Relaxed point defects in ZnSiCu2S4 (I-42m)

Each is one defect in a periodic cell, named by the atoms that it adds and removes. Nearby atoms may have rearranged, and its site needn't be the most stable one. Unless it was free, the lattice is the bulk crystal's, which may come from another functional.

One S vacancy (Cu12S23Si6Zn6, charge +2), relaxed in r2SCAN:
47
Lattice="2.6125 -7.8376 -5.2414 2.6125 7.8376 -5.2414 7.8376 -2.6125 5.2414" pbc="T T T"
Cu 5.279 -2.842 -7.698
Cu 8.122 -0.353 -7.507
Cu 4.891 2.881 -7.513
S 3.836 -4.114 -6.514
S 6.413 -1.242 -6.486
S 3.984 1.151 -6.542
Si 5.747 -4.673 -5.877
Zn 7.967 -2.497 -5.171
Si 5.234 0.035 -5.204
Zn 7.841 2.619 -5.196
S 6.495 -3.972 -4.029
S 4.014 -1.215 -3.961
S 4.011 4.001 -4.008
S 11.666 -4.138 -3.869
S 9.301 -1.16 -3.878
S 6.423 1.269 -3.916
Cu 7.819 -5.246 -2.663
Cu 5.231 -2.633 -2.695
Cu 2.554 -0.025 -2.727
Cu 10.444 -2.685 -2.639
Cu 7.816 0.027 -2.616
Cu 5.136 2.676 -2.499
S 9.081 -9.041 -1.255
S 6.648 -6.602 -1.252
S 3.867 -3.801 -1.277
S 9.008 -3.844 -1.326
S 1.426 -1.351 -1.286
S 6.606 -1.417 -1.347
S 3.765 1.297 -1.338
S 9.049 1.413 -1.305
S 6.651 3.859 -1.25
Zn 10.101 4.86 -0.263
Zn 10.431 -0.01 -0.063
Si 7.875 -7.808 0.047
Zn 10.438 -5.12 -0.009
Si 2.632 -2.588 0.003
Si 7.807 -2.618 -0.04
Zn 5.271 -0.023 -0.042
Si 7.815 2.558 0.015
S 9.046 -1.396 1.22
S 9.134 -6.579 1.278
S 6.621 -3.817 1.298
S 3.837 -1.337 1.264
S 6.572 1.355 1.268
Cu 7.779 -0.085 2.521
Cu 7.873 -5.207 2.629
Cu 5.227 -2.569 2.622

One S vacancy (Cu12S23Si6Zn6, charge -2), relaxed in r2SCAN:
47
Lattice="2.6125 -7.8376 -5.2414 2.6125 7.8376 -5.2414 7.8376 -2.6125 5.2414" pbc="T T T"
Zn 5.207 0.073 -10.091
Cu 5.24 -2.666 -7.72
S 6.486 -1.127 -6.559
S 4.092 1.257 -6.546
S 4.09 -4.114 -6.372
Zn 7.868 -2.512 -5.275
Si 5.254 0.001 -5.252
Zn 2.661 2.6 -5.251
Zn 2.705 -2.666 -5.207
Si 5.278 -5.357 -4.871
S 3.997 4.036 -3.954
S 11.582 -4.151 -3.865
S 6.609 -3.871 -3.918
S 4.036 -1.193 -3.93
S 9.277 -1.189 -3.945
S 6.456 1.22 -3.928
Cu 4.667 -7.292 -3.733
Cu 2.814 -5.838 -3.418
Cu 7.864 -5.219 -2.58
Cu 5.239 -2.649 -2.592
Cu 10.478 -2.595 -2.58
Cu 7.842 -0.023 -2.604
Cu 5.215 2.632 -2.623
Cu 2.63 -0.005 -2.542
S 9.018 -9.093 -1.278
S 6.615 -6.62 -1.277
S 3.802 -3.822 -1.269
S 1.314 -1.396 -1.291
S 3.852 1.434 -1.258
S 9.047 1.382 -1.271
S 6.634 3.821 -1.278
S 9.098 -3.839 -1.207
S 6.637 -1.42 -1.24
Si 7.859 -7.813 -0.029
Zn 5.214 -5.225 -0.018
Si 2.569 -2.574 -0.041
Zn 5.183 -0.004 -0.026
Si 7.793 2.562 0.038
Si 7.864 -2.617 0.054
S 9.183 -6.734 1.321
S 6.591 -3.818 1.32
S 9.088 -1.384 1.32
S 3.632 -1.22 1.285
S 6.59 1.309 1.309
Cu 7.879 -5.29 2.57
Cu 5.118 -2.504 2.557
Cu 7.873 -0.008 2.725

One S vacancy (Cu12S23Si6Zn6, charge +1, atomic moments summing to 0.7 μB), relaxed in r2SCAN:
47
Lattice="2.6125 -7.8376 -5.2414 2.6125 7.8376 -5.2414 7.8376 -2.6125 5.2414" pbc="T T T"
Cu 5.243 -2.787 -7.724
Cu 8.135 -0.359 -7.5
Cu 4.885 2.89 -7.505
S 3.86 -4.128 -6.482
S 6.405 -1.22 -6.487
S 3.975 1.156 -6.542
Si 5.927 -4.532 -5.988
Zn 2.659 -2.559 -5.267
Si 5.232 0.04 -5.207
Zn 7.833 2.62 -5.208
Zn 7.899 -2.558 -5.138
S 6.483 -4 -3.957
S 4.018 -1.208 -3.961
S 3.986 3.998 -4.021
S 11.656 -4.118 -3.89
S 9.282 -1.178 -3.896
S 6.427 1.272 -3.924
Cu 5.237 -2.613 -2.686
Cu 2.573 -0.011 -2.719
Cu 7.844 -5.248 -2.643
Cu 10.43 -2.682 -2.64
Cu 7.809 0.013 -2.623
Cu 5.134 2.649 -2.516
S 9.071 -9.031 -1.27
S 9.032 -3.857 -1.295
S 3.865 -3.789 -1.281
S 1.421 -1.36 -1.3
S 6.611 -1.416 -1.321
S 3.757 1.272 -1.295
S 9.035 1.406 -1.307
S 6.646 3.846 -1.252
S 6.653 -6.6 -1.248
Zn 10.076 4.848 -0.312
Zn 5.244 0.001 -0.056
Zn 10.416 -0.015 -0.058
Si 7.866 -7.814 0.049
Si 2.611 -2.602 0.002
Si 7.824 -2.619 -0.031
Si 7.804 2.56 0.017
S 9.045 -1.398 1.239
S 9.122 -6.585 1.281
S 6.617 -3.82 1.294
S 3.829 -1.357 1.264
S 6.578 1.348 1.271
Cu 7.807 -0.056 2.538
Cu 7.861 -5.215 2.628
Cu 5.223 -2.579 2.629

One S vacancy (Cu12S23Si6Zn6, charge -3, atomic moments summing to 0.5 μB), loosely relaxed in r2SCAN:
47
Lattice="2.6125 -7.8376 -5.2414 2.6125 7.8376 -5.2414 7.8376 -2.6125 5.2414" pbc="T T T"
Zn 5.327 0.183 -10.057
Cu 5.226 -2.651 -7.736
S 6.474 -1.145 -6.536
S 4.057 1.25 -6.515
S 4.069 -4.098 -6.394
Zn 2.693 -2.681 -5.222
Zn 7.849 -2.544 -5.248
Si 5.239 -0.005 -5.242
Zn 2.648 2.599 -5.208
Si 5.185 -5.444 -4.863
S 9.282 -1.194 -3.954
S 6.472 1.227 -3.964
S 11.613 -4.107 -3.896
S 6.572 -3.914 -3.94
S 4.022 -1.207 -3.93
S 4.002 4.049 -3.95
Cu 4.708 -7.268 -3.507
Cu 2.904 -5.765 -3.252
Cu 7.846 -5.229 -2.593
Cu 5.228 -2.669 -2.606
Cu 10.473 -2.602 -2.583
Cu 7.849 -0.014 -2.621
Cu 5.239 2.632 -2.646
Cu 2.635 -0.005 -2.539
S 9.062 -9.128 -1.262
S 6.623 -6.678 -1.32
S 3.747 -3.828 -1.317
S 1.283 -1.351 -1.277
S 6.627 -1.419 -1.258
S 3.884 1.428 -1.293
S 9.054 1.379 -1.267
S 6.643 3.827 -1.281
S 9.086 -3.852 -1.218
Zn 5.189 -5.253 -0.16
Si 7.896 -7.829 -0.038
Si 7.843 -2.63 0.034
Si 2.564 -2.532 -0.048
Zn 5.178 0.007 -0.043
Si 7.812 2.582 0.04
S 9.196 -6.735 1.344
S 6.564 -3.848 1.271
S 9.056 -1.408 1.322
S 3.648 -1.195 1.312
S 6.599 1.32 1.294
Cu 5.139 -2.504 2.547
Cu 7.882 -5.278 2.566
Cu 7.856 0.002 2.718

One Si vacancy (Cu12S24Si5Zn6, charge -4), relaxed in r2SCAN:
47
Lattice="2.6125 -7.8376 -5.2414 2.6125 7.8376 -5.2414 7.8376 -2.6125 5.2414" pbc="T T T"
Zn 5.217 -0.01 -10.374
Cu 7.829 -0.087 -7.857
Cu 5.292 -2.618 -7.834
Cu 5.157 2.612 -7.825
S 6.428 -1.21 -6.569
S 4.008 1.211 -6.56
S 3.991 -4.024 -6.532
Zn 7.734 -2.504 -5.394
Zn 2.744 2.539 -5.377
Si 5.221 -5.216 -5.247
Si 10.416 0.014 -5.238
Si 5.239 5.194 -5.236
Zn 2.693 -2.512 -5.117
Zn 7.737 2.519 -5.089
S 6.453 -4.007 -3.974
S 9.208 -1.22 -4.002
S 4.023 3.995 -3.968
S 4.02 -6.422 -3.931
S 11.642 -4.027 -3.898
S 3.999 -1.213 -3.942
S 6.446 1.195 -3.928
Cu 5.153 -2.606 -2.665
Cu 5.306 2.592 -2.655
Cu 7.831 -5.23 -2.626
Cu 10.447 -2.523 -2.604
Cu 2.612 -0.083 -2.641
Cu 7.85 0.072 -2.644
S 9.06 -9.065 -1.254
S 6.614 -6.621 -1.301
S 3.843 -3.844 -1.261
S 9.046 -3.823 -1.295
S 6.65 -1.411 -1.332
S 3.809 1.416 -1.323
S 6.628 3.844 -1.252
S 1.369 -1.389 -1.223
S 9.078 1.412 -1.245
Zn 5.231 -0.002 -0.108
Si 7.859 -2.593 -0.013
Si 7.856 2.633 -0.002
S 9.049 -6.601 1.243
S 3.882 -1.382 1.239
S 6.64 -3.815 1.268
S 9.071 -1.378 1.272
S 6.609 1.383 1.253
Cu 7.848 -5.223 2.623
Cu 5.236 -2.619 2.623
Cu 7.829 -0.023 2.61

One Si vacancy (Cu12S24Si5Zn6, charge -3, atomic moments summing to 0.8 μB), relaxed in r2SCAN:
47
Lattice="2.6125 -7.8376 -5.2414 2.6125 7.8376 -5.2414 7.8376 -2.6125 5.2414" pbc="T T T"
Zn 5.218 -0.007 -10.39
Cu 7.838 -0.076 -7.857
Cu 5.298 -2.614 -7.844
Cu 5.163 2.607 -7.838
S 6.443 -1.218 -6.594
S 4.019 1.21 -6.571
S 3.987 -4.018 -6.532
Zn 7.729 -2.515 -5.354
Si 5.226 -5.211 -5.256
Zn 2.728 2.505 -5.338
Si 10.425 0.014 -5.235
Si 5.235 5.204 -5.232
Zn 2.681 -2.513 -5.121
Zn 7.763 2.538 -5.098
S 6.443 -4.001 -3.967
S 4.006 -1.204 -3.971
S 9.2 -1.216 -3.982
S 6.446 1.197 -3.964
S 4.028 -6.421 -3.939
S 11.637 -4.031 -3.908
S 4.022 3.983 -3.948
Cu 5.132 -2.592 -2.663
Cu 7.838 0.095 -2.655
Cu 5.321 2.579 -2.667
Cu 7.83 -5.224 -2.629
Cu 10.462 -2.51 -2.61
Cu 2.626 -0.096 -2.642
Cu 7.85 5.217 -2.614
S 9.058 -9.065 -1.252
S 6.621 -6.619 -1.291
S 3.834 -3.839 -1.253
S 9.045 -3.82 -1.299
S 6.639 -1.403 -1.333
S 3.813 1.412 -1.324
S 6.622 3.841 -1.253
S 1.368 -1.394 -1.225
S 9.085 1.396 -1.239
Zn 5.229 0 -0.095
Si 7.855 -2.59 -0.02
Si 7.846 2.617 -0.002
S 9.049 -6.605 1.26
S 6.64 -3.809 1.27
S 3.877 -1.383 1.252
S 9.068 -1.39 1.283
S 6.605 1.381 1.26
Cu 7.838 -5.22 2.624
Cu 7.83 -0.023 2.611

One interstitial S atom (Cu12S25Si6Zn6, charge -2), relaxed in r2SCAN:
49
Lattice="2.6125 -7.8376 -5.2414 2.6125 7.8376 -5.2414 7.8376 -2.6125 5.2414" pbc="T T T"
Cu 5.398 -2.182 -8.236
Cu 7.893 -0.262 -7.782
Cu 5.227 2.472 -7.822
S 6.387 -1.314 -6.43
S 3.937 1.252 -6.4
S 3.996 -4.084 -5.974
Zn 7.912 -2.729 -5.262
Zn 7.776 2.532 -5.266
Si 5.187 0.005 -5.213
Si 10.481 -0.034 -5.232
Si 5.301 -5.236 -4.979
Zn 2.601 -2.609 -5.04
S 11.765 -3.535 -4.204
S 9.229 -1.24 -3.977
S 4.201 4.082 -3.98
S 3.973 -1.131 -3.859
S 6.404 1.22 -3.926
S 4.143 -6.583 -3.766
S 6.582 -4.005 -3.797
Cu 5.201 -2.614 -2.697
Cu 7.843 -0.001 -2.681
Cu 10.489 -2.591 -2.583
Cu 2.479 0.1 -2.638
Cu 7.89 -5.37 -2.517
Cu 5.262 2.668 -2.519
S 9.119 -8.93 -1.387
S 3.868 -3.868 -1.37
S 6.669 -1.48 -1.403
S 9.052 1.411 -1.413
S 6.597 -6.71 -1.255
S 9.155 -3.963 -1.321
S 1.447 -1.425 -1.326
S 3.694 1.484 -1.335
S 6.744 3.819 -1.269
Zn 5.115 -0.086 -0.298
Zn 0.214 0.253 -0.16
Si 7.824 -2.763 -0.118
Si 2.722 -2.617 -0.058
Zn 10.267 0.206 0.191
Si 8.029 2.522 0.183
S 6.198 1.466 0.912
S 6.578 -3.921 1.193
S 8.887 -1.53 1.188
S 3.956 -1.414 1.208
S 9.04 -6.701 1.375
S 8.991 1.492 1.846
Cu 7.34 -0.032 2.124
Cu 7.843 -5.197 2.578
Cu 5.304 -2.629 2.644

One interstitial S atom (Cu12S25Si6Zn6, charge -1, atomic moments summing to 0.8 μB), relaxed in r2SCAN:
49
Lattice="2.6125 -7.8376 -5.2414 2.6125 7.8376 -5.2414 7.8376 -2.6125 5.2414" pbc="T T T"
Cu 5.363 -2.22 -8.235
Cu 7.882 -0.214 -7.78
Cu 5.229 2.506 -7.825
S 6.39 -1.289 -6.451
S 3.945 1.256 -6.428
S 4.034 -4.094 -6.073
Zn 7.891 -2.701 -5.253
Zn 7.787 2.556 -5.256
Si 5.177 0.012 -5.216
Si 10.467 -0.021 -5.232
Zn 2.629 -2.629 -5.09
Si 5.31 -5.247 -5.002
S 11.743 -3.548 -4.181
S 9.222 -1.234 -3.98
S 4.177 4.038 -3.967
S 3.988 -1.163 -3.879
S 6.407 1.218 -3.94
S 4.126 -6.551 -3.782
S 6.569 -3.999 -3.815
Cu 5.215 -2.618 -2.666
Cu 7.824 -0.014 -2.685
Cu 10.468 -2.576 -2.585
Cu 2.53 0.052 -2.617
Cu 7.871 -5.328 -2.514
Cu 5.257 2.629 -2.527
S 9.086 -8.977 -1.373
S 6.661 -1.46 -1.363
S 9.04 1.418 -1.446
S 6.597 -6.69 -1.256
S 3.859 -3.856 -1.346
S 9.142 -3.929 -1.303
S 1.433 -1.433 -1.311
S 3.731 1.447 -1.31
S 6.704 3.81 -1.264
Zn 5.108 -0.102 -0.234
Si 7.831 -2.73 -0.086
Zn 0.217 0.226 -0.141
Si 2.698 -2.623 -0.039
Zn 10.296 0.174 0.101
Si 7.981 2.547 0.109
S 6.232 1.418 1.004
S 6.591 -3.898 1.213
S 8.958 -1.52 1.222
S 3.917 -1.423 1.244
S 9.058 -6.691 1.344
S 8.97 1.543 1.747
Cu 7.459 -0.015 2.222
Cu 7.86 -5.204 2.56
Cu 5.278 -2.651 2.636

One interstitial Zn atom (Cu12S24Si6Zn7, charge +1, atomic moments summing to 0.6 μB), loosely relaxed in r2SCAN:
49
Lattice="2.6125 -7.8376 -5.2414 2.6125 7.8376 -5.2414 7.8376 -2.6125 5.2414" pbc="T T T"
Cu 5.236 -2.57 -7.835
Cu 7.83 0.008 -7.838
S 4.035 -3.995 -6.542
S 6.454 -1.201 -6.497
S 4.046 1.212 -6.541
Zn 2.655 -7.762 -5.247
Si 5.231 -5.168 -5.23
Zn 2.693 -2.697 -5.205
Zn 7.847 -2.559 -5.199
Si 5.24 0.011 -5.224
Zn 2.819 2.569 -5.159
Zn 7.847 2.612 -5.212
S 4.053 -6.417 -3.95
S 3.981 -1.183 -3.966
S 6.434 1.265 -3.952
S 6.476 -3.981 -3.93
S 11.737 -3.919 -3.931
S 9.243 -1.192 -3.903
S 4.03 4.063 -3.913
Cu 5.121 -2.658 -2.712
Cu 2.682 -5.236 -2.579
Cu 10.456 -2.605 -2.598
Cu 7.796 0.028 -2.628
Cu 5.279 2.68 -2.618
Cu 7.77 -5.206 -2.533
Cu 2.696 -0.038 -2.51
S 9.063 -9.029 -1.286
S 6.61 -6.639 -1.253
S 9.238 -4.015 -1.318
S 3.849 -3.814 -1.251
S 1.401 -1.388 -1.261
S 6.373 -1.26 -1.341
S 3.805 1.529 -1.336
S 6.635 3.921 -1.285
S 9.094 1.468 -1.22
Si 7.865 -2.867 -0.118
Zn 4.94 0.04 -0.088
Si 7.854 -7.824 0.03
Si 2.634 -2.59 0.02
Zn 7.791 -0.084 0
Si 7.867 2.796 0.023
S 9.113 -6.657 1.32
S 6.639 -3.914 1.344
S 9.12 -1.483 1.277
S 3.828 -1.38 1.332
S 6.613 1.495 1.259
Cu 7.95 -5.235 2.598
Cu 5.287 -2.591 2.59
Cu 7.869 -0.009 2.616

One interstitial Si atom (Cu12S24Si7Zn6, charge +4), loosely relaxed in r2SCAN:
49
Lattice="2.6125 -7.8376 -5.2414 2.6125 7.8376 -5.2414 7.8376 -2.6125 5.2414" pbc="T T T"
Zn 5.321 -0.027 -10.398
Cu 5.192 -2.635 -7.839
S 3.86 -4.071 -6.683
S 6.454 -1.213 -6.581
S 4.034 1.226 -6.53
Si 5.105 -5.141 -5.321
Zn 2.655 -2.679 -5.256
Si 5.239 -0.012 -5.259
Zn 2.704 2.684 -5.292
Si 5.187 5.151 -5.334
Zn 7.798 -2.557 -5.22
Zn 7.735 2.554 -5.22
Si 10.42 0.103 -5.113
S 6.393 -3.988 -3.996
S 11.713 -3.984 -3.971
S 4.051 -1.286 -3.995
S 4.033 -6.41 -3.943
S 9.204 -1.183 -3.896
S 6.444 1.163 -3.906
S 4.036 4.059 -3.936
Cu 7.766 -5.269 -2.707
Cu 10.533 -2.554 -2.687
Cu 2.698 -0.08 -2.669
Cu 5.207 2.58 -2.69
Cu 5.303 -7.77 -2.591
Cu 2.621 -5.225 -2.614
Cu 5.266 -2.606 -2.572
Cu 10.437 2.662 -2.556
Cu 7.779 -0.045 -2.492
Cu 7.465 5.529 -2.138
S 9.218 -3.954 -1.462
S 3.711 1.494 -1.368
S 3.863 -3.846 -1.292
S 1.442 -1.36 -1.289
S 9.06 1.411 -1.294
S 6.517 3.773 -1.253
S 6.629 -6.555 -1.222
S 9.058 -9.026 -1.106
S 6.682 -1.512 -1.141
Si 8.16 -2.759 -0.156
Si 7.893 2.681 -0.033
Zn 4.706 0.854 0.502
Si 6.156 -1.603 1.1
S 6.736 -3.77 1.205
S 9.214 -1.458 1.217
S 3.924 -1.356 1.251
S 6.711 1.452 1.316
S 9.067 -6.541 1.366
Cu 7.672 -0.301 2.447

One interstitial Si atom (Cu12S24Si7Zn6, charge +3, atomic moments summing to 0.8 μB), loosely relaxed in r2SCAN:
49
Lattice="2.6125 -7.8376 -5.2414 2.6125 7.8376 -5.2414 7.8376 -2.6125 5.2414" pbc="T T T"
Zn 5.323 -0.026 -10.396
Cu 5.196 -2.624 -7.834
S 3.889 -4.065 -6.656
S 6.459 -1.206 -6.578
S 4.031 1.219 -6.541
Si 5.129 -5.148 -5.312
Si 5.242 -0.005 -5.263
Zn 2.681 2.668 -5.31
Si 5.164 5.143 -5.323
Zn 2.674 -2.674 -5.241
Zn 7.8 -2.554 -5.213
Zn 7.753 2.571 -5.233
Si 10.432 0.078 -5.11
S 6.404 -3.991 -3.988
S 11.723 -3.974 -3.966
S 4.061 -1.271 -3.984
S 4.041 -6.409 -3.941
S 9.196 -1.184 -3.895
S 6.444 1.184 -3.923
S 4.003 4.031 -3.946
Cu 7.774 -5.271 -2.702
Cu 10.515 -2.566 -2.683
Cu 2.692 -0.075 -2.654
Cu 5.204 2.589 -2.683
Cu 5.315 -7.778 -2.603
Cu 2.613 -5.223 -2.628
Cu 5.258 -2.617 -2.574
Cu 10.419 2.676 -2.575
Cu 7.775 -0.023 -2.509
Cu 7.448 5.553 -2.132
S 9.219 -3.964 -1.449
S 3.845 -3.847 -1.296
S 1.427 -1.367 -1.292
S 9.045 1.422 -1.301
S 3.736 1.472 -1.345
S 6.518 3.782 -1.251
S 6.642 -6.574 -1.227
S 6.684 -1.514 -1.174
S 9.07 -9.033 -1.095
Si 8.137 -2.757 -0.171
Si 7.901 2.697 -0.027
Zn 4.717 0.809 0.538
Si 6.154 -1.564 1.105
S 6.725 -3.774 1.186
S 9.214 -1.471 1.2
S 3.864 -1.402 1.246
S 6.734 1.469 1.313
S 9.06 -6.536 1.361
Cu 7.718 -0.275 2.459

S in place of one Cu atom (Cu11S25Si6Zn6, charge +1), loosely relaxed in r2SCAN:
48
Lattice="2.6125 -7.8376 -5.2414 2.6125 7.8376 -5.2414 7.8376 -2.6125 5.2414" pbc="T T T"
S 5.704 1.549 -8.232
Cu 5.226 -2.51 -7.853
Cu 7.515 0.093 -7.945
S 4.04 -3.934 -6.561
S 6.401 -1.199 -6.45
S 3.897 1.224 -6.34
Si 5.476 -5.02 -5.426
Zn 2.595 -2.611 -5.173
Zn 7.912 -2.537 -5.187
Si 10.414 0.039 -5.237
Zn 7.775 2.669 -5.242
Si 5.163 0.038 -5.139
S 4.298 -6.604 -4.585
S 11.599 -3.976 -3.923
S 6.495 -3.926 -3.927
S 4.014 -1.255 -3.882
S 9.253 -1.176 -3.899
S 6.471 1.215 -3.924
S 3.989 4.081 -3.914
Cu 10.467 2.529 -2.656
Cu 5.316 2.711 -2.7
Cu 7.8 -5.234 -2.582
Cu 2.636 0.008 -2.592
Cu 7.82 -0.007 -2.553
Cu 5.201 -2.63 -2.525
Cu 10.423 -2.594 -2.519
S 3.97 1.451 -1.398
S 9.015 -8.99 -1.321
S 6.538 -6.612 -1.282
S 1.374 -1.422 -1.329
S 6.62 3.877 -1.258
S 9.031 -3.855 -1.236
S 3.765 -3.778 -1.219
S 6.609 -1.405 -1.23
S 9.026 1.419 -1.245
Zn 10.22 5.076 -0.196
Si 2.599 -2.566 0.026
Zn 5.227 0.016 0.032
Si 7.793 2.624 0.027
Si 7.831 -2.622 0.05
Zn 10.391 0.077 0.105
S 9.083 -6.684 1.291
S 6.602 -3.849 1.319
S 9.046 -1.401 1.345
S 6.595 1.405 1.322
S 3.766 -1.303 1.361
Cu 5.196 -2.577 2.602
Cu 7.867 0.036 2.639

S in place of one Zn atom (Cu12S25Si6Zn5, charge +1, atomic moments summing to 0.9 μB), loosely relaxed in r2SCAN:
48
Lattice="2.6125 -7.8376 -5.2414 2.6125 7.8376 -5.2414 7.8376 -2.6125 5.2414" pbc="T T T"
Cu 5.216 -2.63 -7.9
Cu 7.801 -0.001 -7.877
Cu 5.189 2.575 -7.845
S 3.989 -4 -6.555
S 6.436 -1.234 -6.551
S 3.978 1.168 -6.542
Si 5.318 -5.133 -5.323
Zn 7.87 -2.586 -5.266
Si 5.218 -0.024 -5.254
Si 10.349 0.087 -5.199
Zn 7.814 2.618 -5.164
Si 5.272 5.147 -5.237
S 4.043 -6.375 -4.001
S 6.486 -3.981 -3.969
S 4.028 -1.265 -3.98
S 4.01 3.967 -3.963
S 11.589 -4.115 -3.906
S 9.193 -1.198 -3.918
S 6.432 1.177 -3.935
Cu 10.432 -2.681 -2.685
Cu 2.663 -0.043 -2.671
Cu 7.823 -5.242 -2.602
Cu 5.235 -2.651 -2.622
Cu 7.808 -0.012 -2.559
Cu 5.251 2.605 -2.632
Cu 10.466 2.614 -2.541
Cu 7.859 5.272 -2.544
S 8.913 -8.867 -1.31
S 6.522 -6.57 -1.28
S 3.868 -3.908 -1.291
S 9.013 -3.827 -1.272
S 1.551 -1.509 -1.335
S 6.592 -1.434 -1.266
S 3.828 1.385 -1.319
S 9.025 1.386 -1.256
S 6.616 3.819 -1.277
S 0.404 0.487 -0.253
Zn 10.424 -5.217 -0.007
Si 7.812 -2.622 0.04
Zn 5.177 -0.045 -0.012
Zn 10.431 -0.019 -0.011
Si 7.791 2.583 0.052
S 9.036 -6.599 1.309
S 3.819 -1.421 1.306
S 9.06 -1.407 1.308
S 6.524 1.339 1.273
S 6.611 -3.83 1.357
Cu 7.808 0.003 2.577

Cu in place of one S atom (Cu13S23Si6Zn6, charge -3), relaxed in r2SCAN:
48
Lattice="2.6125 -7.8376 -5.2414 2.6125 7.8376 -5.2414 7.8376 -2.6125 5.2414" pbc="T T T"
Zn 5.204 0.244 -10.148
Cu 4.831 1.757 -8.232
Cu 5.144 -2.65 -7.882
Cu 7.976 -0.158 -7.345
Zn 6.886 2.021 -6.702
S 4.063 -4.034 -6.466
S 6.323 -1.334 -6.421
S 3.857 1.15 -6.337
Si 5.363 -5.315 -5.152
Zn 2.682 -2.696 -5.15
Zn 7.964 -2.549 -5.235
Zn 2.584 2.74 -5.181
Si 5.172 -0.045 -5.131
S 6.505 1.27 -4.166
S 11.578 -4.078 -3.962
S 6.641 -3.905 -3.967
S 4.027 4.118 -3.961
S 9.3 -1.163 -3.944
S 3.993 -1.243 -3.832
Cu 4.326 -6.562 -3.737
Cu 5.357 2.658 -2.802
Cu 7.832 0.082 -2.706
Cu 7.902 -5.212 -2.607
Cu 5.359 -2.631 -2.611
Cu 10.431 -2.625 -2.621
Cu 2.606 0.052 -2.538
S 3.995 1.485 -1.429
S 9.061 -9.097 -1.291
S 6.704 -1.351 -1.283
S 9.07 1.446 -1.337
S 6.663 3.863 -1.347
S 9.106 -3.852 -1.184
S 3.766 -3.528 -1.248
S 1.242 -1.211 -1.214
S 6.818 -6.566 -1.144
Zn 5.206 0.03 -0.07
Si 7.99 -7.809 0.032
Si 2.543 -2.399 -0.016
Si 7.803 2.597 -0.031
Si 7.859 -2.599 0.068
S 6.604 -3.783 1.232
S 9.088 -1.325 1.32
S 3.72 -1.158 1.338
S 6.613 1.35 1.256
S 9.205 -6.708 1.453
Cu 7.905 -5.129 2.545
Cu 5.208 -2.497 2.485
Cu 7.847 0.017 2.697

Cu in place of one S atom (Cu13S23Si6Zn6, charge -2, atomic moments summing to 0.6 μB), relaxed in r2SCAN:
48
Lattice="2.6125 -7.8376 -5.2414 2.6125 7.8376 -5.2414 7.8376 -2.6125 5.2414" pbc="T T T"
Zn 5.259 0.281 -10.14
Cu 4.87 1.885 -8.151
Cu 5.174 -2.629 -7.908
Cu 7.962 -0.188 -7.395
S 4.057 -4.016 -6.524
Zn 6.847 1.944 -6.531
S 6.334 -1.357 -6.41
S 3.852 1.129 -6.333
Si 5.33 -5.306 -5.26
Zn 2.66 -2.705 -5.185
Zn 7.938 -2.612 -5.211
Si 5.147 -0.093 -5.125
S 6.483 1.24 -4.162
S 6.574 -3.964 -3.97
S 11.627 -4.024 -3.965
S 4.038 4.097 -3.967
S 9.27 -1.177 -3.947
S 3.969 -1.283 -3.835
Cu 4.373 -6.463 -3.679
Cu 5.379 2.668 -2.796
Cu 7.833 0.074 -2.681
Cu 7.91 -5.203 -2.614
Cu 5.343 -2.649 -2.602
Cu 10.443 -2.616 -2.626
Cu 2.611 0.048 -2.558
S 4.001 1.483 -1.454
S 3.738 -3.592 -1.291
S 6.68 -1.355 -1.287
S 9.083 1.452 -1.336
S 6.678 3.876 -1.344
S 9.093 -9.058 -1.246
S 6.769 -6.567 -1.193
S 9.097 -3.85 -1.204
S 1.287 -1.193 -1.179
Zn 5.224 0.056 -0.064
Si 7.925 -7.804 0.027
Si 2.57 -2.438 -0.01
Si 7.842 2.631 -0.036
Si 7.847 -2.603 0.057
Zn 10.407 0.115 0.07
S 6.604 -3.792 1.232
S 6.636 1.392 1.245
S 9.075 -1.337 1.316
S 3.768 -1.195 1.329
S 9.155 -6.69 1.422
Cu 5.262 -2.489 2.519
Cu 7.899 -5.096 2.58
Cu 7.836 0.025 2.659

Cu in place of one Si atom (Cu13S24Si5Zn6, charge -3), relaxed in r2SCAN:
48
Lattice="2.6125 -7.8376 -5.2414 2.6125 7.8376 -5.2414 7.8376 -2.6125 5.2414" pbc="T T T"
Zn 5.21 -0.006 -10.401
Cu 5.25 -2.646 -7.873
Cu 7.851 -0.045 -7.889
Cu 5.185 2.634 -7.866
S 6.478 -1.268 -6.637
S 3.945 1.265 -6.628
S 3.986 -4.016 -6.53
Zn 7.754 -2.54 -5.354
Zn 2.7 2.554 -5.331
Si 5.217 -5.211 -5.246
Zn 2.657 -2.548 -5.154
Cu 5.223 0.009 -5.234
Si 10.41 0.009 -5.242
Si 5.235 5.194 -5.234
Zn 7.778 2.553 -5.121
S 6.45 -4.006 -3.967
S 9.19 -1.219 -4
S 4.024 3.978 -3.968
S 4.014 -6.424 -3.942
S 11.647 -4.023 -3.908
S 3.943 -1.279 -3.871
S 6.503 1.263 -3.854
Cu 7.831 -5.231 -2.625
Cu 5.19 -2.635 -2.617
Cu 10.413 -2.571 -2.635
Cu 2.59 -0.048 -2.603
Cu 7.869 0.032 -2.605
Cu 5.267 2.621 -2.605
S 9.053 -9.058 -1.262
S 6.604 -6.617 -1.3
S 3.835 -3.861 -1.255
S 9.046 -3.828 -1.293
S 6.648 -1.416 -1.317
S 3.81 1.411 -1.305
S 1.364 -1.4 -1.224
S 9.077 1.411 -1.242
S 6.634 3.848 -1.248
Zn 5.238 0 -0.085
Si 7.863 -2.599 -0.003
Si 7.851 2.627 0.001
S 9.033 -6.604 1.245
S 3.882 -1.392 1.239
S 6.644 -3.811 1.279
S 9.074 -1.38 1.283
S 6.611 1.386 1.263
Cu 7.842 -5.225 2.625
Cu 5.236 -2.617 2.625
Cu 7.827 -0.017 2.613
